Relaxed structures from a DFT study of Nb on Al's site at the antiphase boundary on (111) in Al3Sc (Pm-3m); with a shift of 1/2[1-10]

They can include metastable forms, forms that only their symmetry keeps from distorting, and reference structures, such as a clean host or a free molecule. Many lattices were held, and may come from another functional. Learned potentials proposed many of the starting structures, and made any amorphous part.

A periodic cell with the fault and a point defect at one site (89 Al, 1 Nb and 30 Sc atoms), relaxed in r2SCAN:
120
Lattice="8.668 -5.0045 0 0 10.0089 0 -1.3233 -0.764 23.8089" pbc="T T T"
Sc 5.726 -3.375 1.201
Al 1.393 -0.871 1.205
Al 4.281 -0.872 1.206
Al 7.172 -0.874 1.202
Al -0.053 1.631 1.204
Sc 2.836 1.631 1.203
Al 5.726 1.63 1.204
Al 1.392 4.134 1.204
Al 4.281 4.134 1.204
Al 7.172 4.133 1.205
Sc -0.052 6.636 1.198
Al 2.835 6.636 1.207
Al 7.167 -4.2 3.572
Sc 2.842 -1.697 3.564
Al 5.729 -1.705 3.567
Al 1.395 0.804 3.572
Al 4.282 0.803 3.571
Al 7.179 0.804 3.565
Sc -0.051 3.305 3.553
Al 2.838 3.307 3.572
Sc 5.728 3.302 3.557
Al 1.391 5.812 3.569
Al 4.288 5.81 3.571
Al -0.051 8.306 3.57
Al 4.291 -2.518 5.934
Al 7.181 -2.527 5.928
Sc -0.051 -0.03 5.942
Al 2.85 -0.03 5.944
Sc 5.738 -0.032 5.926
Al 1.394 2.484 5.921
Al 4.303 2.481 5.938
Al 7.171 2.473 5.927
Al -0.044 4.979 5.924
Sc 2.844 4.992 5.942
Al 5.731 4.982 5.923
Al 1.404 7.489 5.931
Sc 5.736 -3.364 8.312
Al 1.389 -0.843 8.303
Al 7.168 -0.847 8.291
Al -0.058 1.64 8.308
Al 5.711 1.622 8.335
Sc 2.812 1.682 8.286
Al 7.183 4.144 8.286
Al 1.411 4.184 8.302
Al 4.269 4.171 8.29
Sc -0.037 6.657 8.296
Al 2.848 6.675 8.304
Al 4.328 -0.794 8.373
Sc 2.844 -1.673 10.62
Sc -0.046 3.34 10.561
Sc 5.751 3.366 10.575
Al 1.423 0.83 10.722
Al 7.107 0.808 10.666
Al 4.301 5.858 10.749
Al 7.201 -4.163 10.766
Al 5.733 -1.61 10.763
Nb 4.273 0.891 10.784
Al 2.862 3.346 10.757
Al 1.388 5.831 10.772
Al -0.043 8.331 10.773
Al 5.754 -0.005 13.041
Al 4.367 -2.479 13.097
Al 0.052 0.001 13.13
Al 2.917 0.002 13.078
Al 1.472 2.534 13.064
Al 7.226 2.512 13.066
Al -0.021 5.027 13.073
Al 2.891 5.035 13.088
Al 5.815 5.032 13.085
Sc 7.274 -2.508 13.278
Sc 4.345 2.539 13.277
Sc 1.45 7.505 13.295
Al 7.268 -0.815 15.548
Al 5.831 1.667 15.538
Sc 1.487 4.187 15.523
Sc 7.275 4.183 15.54
Al 5.818 -3.336 15.559
Al 1.498 -0.81 15.558
Sc 4.384 -0.835 15.574
Al 0.059 1.678 15.558
Al 2.926 1.663 15.554
Al 4.384 4.195 15.565
Al 0.029 6.676 15.563
Al 2.947 6.68 15.554
Al 7.278 -4.149 17.923
Al 2.933 -1.659 17.924
Al 5.837 -1.655 17.932
Sc 1.501 0.849 17.919
Sc 7.273 0.849 17.911
Al 4.388 0.855 17.923
Al 0.048 3.349 17.915
Al 5.823 3.348 17.917
Al 2.941 3.356 17.921
Al 1.495 5.857 17.921
Sc 4.389 5.856 17.915
Al 0.051 8.356 17.926
Al 4.395 -2.481 20.287
Sc 7.286 -2.481 20.3
Al 0.057 0.021 20.286
Al 2.955 0.021 20.284
Al 5.836 0.02 20.286
Al 1.505 2.53 20.282
Sc 4.395 2.524 20.295
Al 7.283 2.527 20.282
Al 0.065 5.026 20.278
Al 2.945 5.024 20.283
Al 5.844 5.023 20.28
Sc 1.504 7.529 20.3
Al 5.843 -3.309 22.65
Al 1.51 -0.806 22.65
Al 7.288 -0.808 22.648
Al 0.064 1.697 22.649
Al 2.954 1.695 22.649
Al 5.841 1.695 22.65
Al 4.398 4.198 22.648
Al 0.064 6.7 22.649
Sc 4.398 -0.807 22.654
Sc 1.508 4.198 22.651
Sc 7.288 4.197 22.651
Al 2.954 6.7 22.65

A periodic cell with the fault and a point defect at one site (89 Al, 1 Nb and 30 Sc atoms), relaxed in r2SCAN:
120
Lattice="8.668 -5.0045 0 0 10.0089 0 -1.3233 -0.764 23.8089" pbc="T T T"
Sc 5.716 -3.373 1.199
Al 1.382 -0.87 1.205
Al 4.272 -0.869 1.204
Al 7.163 -0.873 1.204
Al -0.062 1.632 1.205
Sc 2.829 1.633 1.203
Al 5.717 1.632 1.202
Al 1.383 4.134 1.204
Al 4.272 4.135 1.202
Al 7.162 4.135 1.204
Sc -0.063 6.637 1.199
Al 2.826 6.64 1.204
Al 7.157 -4.208 3.573
Sc 2.824 -1.701 3.564
Al 5.718 -1.713 3.576
Al 1.381 0.798 3.575
Al 4.27 0.796 3.576
Al 7.165 0.798 3.571
Sc -0.061 3.296 3.564
Al 2.824 3.3 3.576
Sc 5.713 3.299 3.56
Al 1.376 5.808 3.576
Al 4.274 5.806 3.571
Al -0.065 8.302 3.573
Al 4.276 -2.54 5.927
Al 7.173 -2.541 5.94
Sc 5.721 -0.043 5.942
Al 4.278 2.47 5.945
Al 7.164 2.468 5.933
Al -0.062 4.973 5.927
Sc 2.824 4.976 5.942
Al 5.719 4.97 5.933
Al 1.386 7.482 5.94
Sc -0.062 -0.036 5.952
Al 2.824 -0.042 5.955
Al 1.376 2.467 5.955
Sc 5.713 -3.376 8.309
Al 4.297 -0.868 8.295
Al 7.163 -0.883 8.291
Sc 2.844 1.642 8.318
Al 5.721 1.619 8.307
Al 4.263 4.145 8.307
Al 7.179 4.145 8.307
Al 1.397 4.156 8.295
Sc -0.067 6.636 8.309
Al 2.816 6.645 8.291
Al 1.356 -0.821 8.402
Al -0.033 1.585 8.402
Sc 2.883 -1.734 10.594
Sc 5.743 3.316 10.57
Sc -0.061 3.364 10.594
Al 4.293 0.784 10.742
Al 7.172 0.837 10.717
Al 2.825 3.326 10.742
Al 4.311 5.793 10.717
Al 7.26 -4.206 10.768
Al 5.752 -1.701 10.768
Al 1.403 5.832 10.768
Al -0.012 8.39 10.768
Nb 1.448 0.836 10.977
Al 4.389 -2.514 13.079
Al 0.034 0.02 13.15
Al 2.953 -0.028 13.112
Al 5.832 0.009 13.08
Al 7.248 2.523 13.059
Al 1.453 2.572 13.112
Al 2.924 5.046 13.08
Al 5.809 5.015 13.059
Al 0.017 5.058 13.079
Sc 4.318 2.493 13.213
Sc 7.285 -2.501 13.271
Sc 1.477 7.56 13.271
Al 5.819 -3.314 15.542
Sc 4.396 -0.803 15.518
Al 7.279 -0.791 15.542
Al 5.842 1.705 15.521
Sc 1.503 4.208 15.518
Al 4.397 4.207 15.521
Sc 7.29 4.209 15.518
Al 0.039 6.696 15.542
Al 2.955 6.699 15.542
Al 1.509 -0.792 15.561
Al 0.069 1.703 15.561
Al 2.938 1.696 15.56
Al 7.282 -4.137 17.91
Al 2.944 -1.639 17.909
Al 5.838 -1.635 17.908
Sc 1.506 0.87 17.925
Al 4.394 0.869 17.908
Sc 7.282 0.87 17.902
Al 0.053 3.369 17.909
Al 2.95 3.371 17.908
Al 5.83 3.366 17.894
Al 1.503 5.873 17.908
Sc 4.394 5.872 17.902
Al 0.058 8.375 17.91
Al 4.395 -2.465 20.271
Sc 7.285 -2.468 20.287
Al 0.056 0.033 20.28
Al 2.955 0.034 20.276
Al 5.838 0.034 20.274
Al 1.507 2.542 20.276
Sc 4.395 2.537 20.285
Al 7.283 2.54 20.273
Al 0.063 5.039 20.271
Al 2.949 5.039 20.274
Al 5.842 5.038 20.273
Sc 1.505 7.543 20.287
Al 5.839 -3.302 22.644
Al 1.505 -0.801 22.647
Sc 4.396 -0.801 22.645
Al 7.285 -0.801 22.645
Al 0.059 1.704 22.647
Al 2.95 1.703 22.645
Al 5.838 1.702 22.644
Sc 1.504 4.207 22.645
Al 4.393 4.205 22.644
Sc 7.282 4.204 22.646
Al 0.059 6.708 22.644
Al 2.948 6.709 22.645

A periodic cell with the fault and a point defect at one site (89 Al, 1 Nb and 30 Sc atoms, net moment 0.3 μB), relaxed in r2SCAN:
120
Lattice="8.668 -5.0045 0 0 10.0089 0 -1.3233 -0.764 23.8089" pbc="T T T"
Sc 5.724 -3.376 1.2
Al 1.388 -0.871 1.2
Al 4.279 -0.872 1.203
Al 7.166 -0.871 1.2
Al -0.055 1.631 1.201
Sc 2.835 1.629 1.201
Al 5.724 1.631 1.199
Al 1.386 4.132 1.202
Al 4.28 4.132 1.199
Al 7.169 4.133 1.2
Sc -0.058 6.637 1.194
Al 2.832 6.639 1.202
Sc 5.726 3.298 3.548
Al 7.157 -4.209 3.574
Sc 2.835 -1.7 3.557
Al 5.722 -1.706 3.563
Al 1.392 0.798 3.56
Al 4.274 0.809 3.577
Al 7.168 0.799 3.564
Sc -0.058 3.293 3.557
Al 2.839 3.293 3.568
Al 1.376 5.81 3.554
Al 4.287 5.802 3.565
Al -0.056 8.301 3.567
Al 4.272 -2.535 5.93
Al 7.167 -2.541 5.922
Sc -0.044 -0.027 5.931
Al 2.838 -0.018 5.922
Sc 5.724 -0.043 5.935
Al 1.393 2.477 5.93
Al 7.16 2.474 5.928
Al -0.069 4.971 5.935
Sc 2.796 4.996 5.894
Al 1.385 7.49 5.938
Al 4.305 2.521 5.995
Al 5.698 4.94 5.988
Sc 5.742 -3.307 8.317
Al 1.355 -0.869 8.299
Al 4.287 -0.84 8.299
Al 7.163 -0.837 8.294
Al -0.065 1.634 8.299
Sc 2.8 1.609 8.325
Al 5.69 1.706 8.281
Al 7.105 4.141 8.276
Al 1.426 4.158 8.305
Nb 4.246 4.182 8.337
Sc -0.068 6.648 8.306
Al 2.831 6.618 8.306
Sc 2.838 -1.658 10.575
Sc -0.059 3.318 10.575
Sc 5.742 3.301 10.628
Al 1.396 0.827 10.749
Al 7.16 0.801 10.71
Al 2.875 3.335 10.735
Al 4.263 5.812 10.68
Al 7.196 -4.197 10.787
Al 5.722 -1.689 10.787
Al 4.293 0.825 10.794
Al 1.39 5.828 10.763
Al -0.042 8.331 10.762
Al 4.366 -2.48 13.077
Al 0.049 0.016 13.126
Al 2.926 0.005 13.094
Al 5.824 0.006 13.131
Al 1.489 2.537 13.071
Al 7.262 2.508 13.096
Al 0.031 5.02 13.077
Al 2.936 5.008 13.103
Al 5.801 5.022 13.086
Sc 7.268 -2.49 13.278
Sc 4.379 2.504 13.302
Sc 1.481 7.52 13.27
Al 1.505 -0.803 15.549
Al 7.287 -0.798 15.548
Al 0.069 1.693 15.55
Sc 1.51 4.197 15.537
Sc 7.279 4.199 15.544
Al 2.959 6.699 15.546
Al 5.822 -3.315 15.553
Sc 4.393 -0.805 15.556
Al 2.936 1.683 15.564
Al 5.847 1.69 15.561
Al 4.395 4.209 15.556
Al 0.046 6.691 15.55
Al 7.284 -4.139 17.921
Al 2.941 -1.646 17.921
Al 5.842 -1.638 17.926
Sc 1.505 0.863 17.913
Al 4.397 0.864 17.929
Sc 7.287 0.864 17.911
Al 0.053 3.361 17.915
Al 2.953 3.366 17.924
Al 5.832 3.361 17.921
Al 1.507 5.87 17.921
Sc 4.397 5.87 17.91
Al 0.064 8.369 17.922
Al 4.399 -2.467 20.28
Sc 7.29 -2.471 20.295
Al 0.061 0.029 20.284
Al 2.958 0.029 20.279
Al 5.841 0.03 20.281
Al 1.51 2.538 20.279
Sc 4.398 2.534 20.297
Al 7.288 2.537 20.279
Al 0.069 5.035 20.278
Al 2.952 5.034 20.282
Al 5.847 5.033 20.279
Sc 1.51 7.538 20.296
Al 5.844 -3.304 22.647
Al 1.508 -0.804 22.648
Sc 4.399 -0.802 22.645
Al 7.288 -0.804 22.646
Al 0.063 1.7 22.648
Al 2.954 1.7 22.648
Al 5.842 1.7 22.647
Sc 1.507 4.203 22.648
Al 4.398 4.2 22.647
Sc 7.287 4.203 22.645
Al 0.064 6.704 22.644
Al 2.953 6.706 22.646

A periodic cell with the fault and a point defect at one site (89 Al, 1 Nb and 30 Sc atoms), relaxed in r2SCAN:
120
Lattice="8.668 -5.0045 0 0 10.0089 0 -1.3233 -0.764 23.8089" pbc="T T T"
Sc 5.746 -3.32 1.203
Al 4.273 -0.869 1.205
Al 7.174 -0.85 1.205
Al -0.061 1.634 1.204
Sc 2.8 1.582 1.202
Al 5.695 1.696 1.184
Al 1.444 4.146 1.226
Nb 4.27 4.138 1.204
Al 7.099 4.125 1.184
Sc -0.061 6.638 1.202
Al 2.849 6.579 1.224
Al 1.373 9.122 1.204
Al 2.836 3.338 3.524
Al 4.246 5.776 3.521
Al 7.141 -4.201 3.576
Sc 2.812 -1.684 3.565
Al 5.697 -1.712 3.59
Al 1.379 0.819 3.586
Al 4.26 0.811 3.575
Al 7.159 0.798 3.565
Sc -0.089 3.303 3.566
Sc 5.739 3.288 3.606
Al 1.375 5.807 3.576
Al -0.063 8.307 3.568
Al 4.261 -2.537 5.926
Al 7.16 -2.522 5.946
Sc -0.075 -0.022 5.945
Al 2.814 -0.032 5.941
Sc 5.699 -0.03 5.946
Al 1.377 2.48 5.926
Al 4.255 2.483 5.94
Al 7.157 2.469 5.948
Al -0.077 4.977 5.935
Al 5.696 4.987 5.935
Al 1.379 7.488 5.94
Sc 2.808 4.983 5.961
Sc 5.706 -3.365 8.313
Al 1.37 -0.862 8.306
Al 4.276 -0.854 8.302
Al 7.145 -0.862 8.306
Al -0.074 1.634 8.305
Sc 2.817 1.642 8.311
Al 5.705 1.628 8.306
Al 4.253 4.145 8.31
Al 1.385 4.153 8.305
Al 7.172 4.153 8.302
Sc -0.071 6.645 8.32
Al 2.813 6.638 8.311
Sc 2.844 -1.689 10.583
Sc -0.047 3.315 10.581
Sc 5.734 3.316 10.576
Al 1.389 0.809 10.725
Al 7.166 0.807 10.728
Al 4.278 5.814 10.726
Al 7.179 -4.187 10.775
Al 5.737 -1.69 10.773
Al 4.289 0.817 10.775
Al 2.848 3.316 10.776
Al 1.398 5.823 10.775
Al -0.042 8.322 10.778
Al 4.371 -2.48 13.077
Al 0.049 0.026 13.127
Al 2.93 0.02 13.078
Al 5.829 0.025 13.126
Al 1.482 2.524 13.076
Al 7.26 2.528 13.078
Al 0.04 5.023 13.079
Al 2.941 5.034 13.126
Al 5.817 5.024 13.079
Sc 7.264 -2.48 13.276
Sc 4.375 2.524 13.275
Sc 1.484 7.53 13.277
Al 1.513 -0.796 15.549
Sc 4.4 -0.803 15.536
Al 7.292 -0.797 15.547
Al 0.074 1.696 15.547
Al 5.853 1.697 15.545
Sc 1.51 4.201 15.539
Al 4.402 4.211 15.546
Sc 7.291 4.203 15.538
Al 2.963 6.701 15.546
Al 5.83 -3.315 15.552
Al 2.941 1.69 15.551
Al 0.052 6.694 15.55
Al 7.295 -4.14 17.919
Al 2.952 -1.644 17.915
Al 5.85 -1.64 17.918
Sc 1.519 0.863 17.906
Al 4.406 0.862 17.915
Sc 7.294 0.864 17.898
Al 0.059 3.359 17.913
Al 2.963 3.364 17.914
Al 5.844 3.36 17.911
Al 1.515 5.872 17.919
Sc 4.407 5.866 17.906
Al 0.071 8.371 17.919
Al 4.412 -2.47 20.269
Sc 7.301 -2.478 20.294
Al 0.073 0.025 20.271
Al 2.967 0.034 20.283
Al 5.852 0.024 20.277
Al 1.528 2.525 20.274
Sc 4.417 2.526 20.279
Al 7.301 2.534 20.275
Al 0.071 5.036 20.258
Al 2.974 5.028 20.277
Al 5.851 5.03 20.281
Sc 1.526 7.537 20.294
Al 5.846 -3.321 22.632
Al 1.525 -0.794 22.632
Sc 4.41 -0.821 22.642
Al 0.077 1.701 22.648
Al 5.843 1.703 22.646
Sc 1.482 4.218 22.598
Sc 7.311 4.204 22.64
Al 2.958 6.694 22.648
Al 7.284 -0.806 22.655
Al 2.982 1.733 22.7
Al 4.385 4.163 22.698
Al 0.066 6.711 22.653

A periodic cell with the fault and a point defect at one site (89 Al, 1 Nb and 30 Sc atoms), relaxed in r2SCAN:
120
Lattice="8.668 -5.0045 0 0 10.0089 0 -1.3233 -0.764 23.8089" pbc="T T T"
Al 8.585 -3.431 1.223
Sc 5.689 -3.32 1.201
Al 7.164 -0.869 1.204
Al 4.261 -0.85 1.205
Sc 2.829 1.634 1.203
Al 5.741 1.694 1.182
Al 1.395 4.115 1.205
Al 4.337 4.125 1.182
Nb 7.165 4.137 1.204
Sc -0.031 6.586 1.201
Al 2.829 6.639 1.204
Al 1.321 9.15 1.223
Al 7.19 -4.235 3.522
Al -0.073 8.345 3.522
Sc 2.855 -1.702 3.566
Al 5.738 -1.713 3.591
Al 1.392 0.804 3.574
Al 4.276 0.797 3.569
Al 7.176 0.815 3.573
Sc -0.047 3.324 3.566
Al 2.828 3.304 3.569
Sc 5.695 3.288 3.605
Al 1.386 5.826 3.591
Al 4.294 5.807 3.573
Al 4.288 -2.525 5.943
Al 7.187 -2.531 5.93
Al 2.848 -0.027 5.935
Sc 5.738 -0.029 5.946
Al 1.401 2.48 5.935
Al 7.191 2.48 5.935
Al -0.042 4.976 5.943
Sc 2.844 4.984 5.946
Al 5.743 4.988 5.935
Al 1.402 7.489 5.93
Sc -0.034 -0.02 5.961
Al 4.29 2.477 5.955
Sc 5.738 -3.362 8.313
Al 1.395 -0.855 8.309
Al 4.303 -0.853 8.305
Al 7.172 -0.858 8.305
Al -0.043 1.636 8.309
Sc 2.846 1.643 8.319
Al 5.732 1.631 8.307
Al 4.278 4.149 8.307
Al 1.413 4.153 8.305
Al 7.194 4.154 8.311
Sc -0.042 6.65 8.313
Al 2.843 6.64 8.305
Sc 2.855 -1.688 10.582
Sc -0.034 3.316 10.582
Sc 5.745 3.317 10.578
Al 1.404 0.81 10.721
Al 7.182 0.811 10.727
Al 4.293 5.814 10.727
Al 7.194 -4.187 10.777
Al 5.748 -1.689 10.775
Al 4.304 0.818 10.779
Al 2.861 3.318 10.779
Al 1.412 5.823 10.775
Al -0.029 8.324 10.777
Al 4.372 -2.482 13.077
Al 0.045 0.026 13.124
Al 2.926 0.021 13.076
Al 5.827 0.028 13.128
Al 1.481 2.524 13.076
Al 7.26 2.524 13.078
Al 0.037 5.027 13.077
Al 2.938 5.032 13.128
Al 5.816 5.025 13.078
Sc 7.264 -2.477 13.278
Sc 4.374 2.525 13.281
Sc 1.487 7.529 13.278
Al 5.817 -3.317 15.55
Al 1.498 -0.799 15.547
Sc 4.386 -0.806 15.535
Al 7.277 -0.797 15.55
Al 0.057 1.697 15.547
Al 2.924 1.688 15.549
Al 5.837 1.695 15.549
Sc 1.495 4.202 15.535
Al 4.386 4.208 15.549
Sc 7.273 4.199 15.542
Al 0.035 6.696 15.55
Al 2.948 6.7 15.55
Al 7.27 -4.139 17.917
Al 2.929 -1.646 17.912
Al 5.826 -1.642 17.919
Sc 1.493 0.862 17.898
Al 4.379 0.86 17.914
Sc 7.269 0.86 17.906
Al 0.038 3.36 17.912
Al 2.934 3.362 17.914
Al 5.816 3.358 17.909
Al 1.491 5.867 17.919
Sc 4.38 5.865 17.906
Al 0.05 8.366 17.917
Al 4.379 -2.471 20.268
Sc 7.266 -2.473 20.293
Al 0.052 0.03 20.261
Al 2.937 0.023 20.273
Al 5.823 0.032 20.285
Al 1.488 2.532 20.273
Sc 4.37 2.523 20.278
Al 7.261 2.525 20.273
Al 0.05 5.028 20.268
Al 2.939 5.027 20.285
Al 5.817 5.026 20.273
Sc 1.491 7.529 20.293
Al 5.829 -3.316 22.645
Sc 4.378 -0.823 22.64
Al 7.263 -0.797 22.631
Al 2.943 1.699 22.644
Sc 1.476 4.204 22.64
Sc 7.307 4.218 22.598
Al 0.043 6.706 22.645
Al 2.941 6.688 22.631
Al 1.504 -0.806 22.653
Al 0.054 1.706 22.653
Al 5.805 1.735 22.699
Al 4.405 4.16 22.699
